Trigonal Li2MgCoN2 from first principles

Li2MgCoN2 was modelled from Li2MgZnN2 (R3m; itself a constructed crystal) by replacing Zn by Co.

PBEsol: plane-wave DFT (our DFT code), gave the structure
PET-OMat-S: machine-learned potential, relaxed for itself
r2SCAN: meta-GGA DFT (VASP), relaxed for itself
mTASK: meta-GGA DFT (VASP), at the PBEsol geometry

Computing times, on virtual CPUs of a shared AMD EPYC server
Method | k-points | One run
PBEsol (our DFT code) | 11×11×11 | 72 s on 1 CPU
r2SCAN (VASP) | 11×11×11 | not given
mTASK (VASP) | 11×11×11 | not given
HSE06 (our DFT code) | 10×10×10 | 1.6 min on 8 CPUs
HSEsol (our DFT code) | 10×10×10 | 88 s on 8 CPUs
PET-OMat-S | n/a | under 1 s on 1 CPU
One run is the wall time to compute the 6-atom cell from scratch, at fixed geometry with those k-points, plus any analysis of its bands, orbitals and charges, which differs between methods.

mTASK is a more strongly nonlocal form of the meta-GGA TASK, made for the gaps of low-dimensional materials. The density of states is a broadened average over interpolated bands, and can be 20% or more from the value at the Fermi level itself. Bulk Li2MgCoN2 was computed with parallel spins. At its relaxed geometry under PBEsol, the lower of two antiparallel starts ends about 30 meV per magnetic atom lower, so the moment, gap and stability given are not the ground state's.

The crystal is trigonal (R3m). Its primitive cell in POSCAR format:
Li2MgCoN2
1.0
1.6898 2.9268 0
-1.6898 2.9268 0
0 -1.9512 5.6343
Li N Mg Co
2 2 1 1
Direct
0.9985 0.9985 0.9956
0.5095 0.5095 0.5286
0.6256 0.6256 0.8769
0.1323 0.1323 0.397
0.7573 0.7573 0.2719
0.2564 0.2564 0.7691

At 0 K, PET-OMat-S finds no imaginary vibration in a supercell of 24 atoms.

Property | Method and value
Band gap (eV) | PBEsol gives 0.00, r2SCAN gives 0.20, mTASK gives 0.52
Formation energy (eV/atom) | PBEsol gives −0.294, PET-OMat-S gives −0.314
Spin moment per atom (μB) | PBEsol gives 0.35, r2SCAN gives 0.50, mTASK gives 0.50
Volume per atom (Å³) | PBEsol gives 9.29, PET-OMat-S gives 9.69
Bulk modulus (GPa) | PBEsol gives 113, PET-OMat-S gives 105
Density of states at E_F (states/eV per atom) | PBEsol gives 0.41
Shear modulus (GPa) | PBEsol gives 80, PET-OMat-S gives 75

It has no band gap in PBEsol, and the states at the Fermi level are mainly Co d and N p.